Relaxed crystal structures

Cu2SiS3 (Cc), no spin, relaxed in r2SCAN:
{"group": "Cc", "cell": {"a": 6.308, "b": 11.102, "c": 6.288, "beta": 108.31}, "sites": [["Si", "4a", 0, 0.0848, 0], ["Cu", "4a", -0.0216, 0.4126, -0.0203], ["Cu", "4a", -0.0214, 0.755, -0.0227], ["S", "4a", 0.3501, 0.0842, 0.0966], ["S", "4a", 0.3653, 0.4243, 0.1245], ["S", "4a", 0.3607, 0.7387, 0.0974]]}

Cu2MgSnS4 (Pm), no spin, relaxed in r2SCAN:
{"group": "Pm", "cell": {"a": 6.406, "b": 3.733, "c": 6.22, "beta": 89.57}, "sites": [["Mg", "1a", 0, 0, 0], ["Sn", "1b", 0.5091, 0.5, -0.0247], ["Cu", "1a", 0.3288, 0, 0.4198], ["Cu", "1b", 0.8434, 0.5, 0.4191], ["S", "1a", 0.6695, 0, 0.2548], ["S", "1b", 0.1812, 0.5, 0.2549], ["S", "1a", 0.3286, 0, 0.7726], ["S", "1b", 0.8473, 0.5, 0.7766]]}
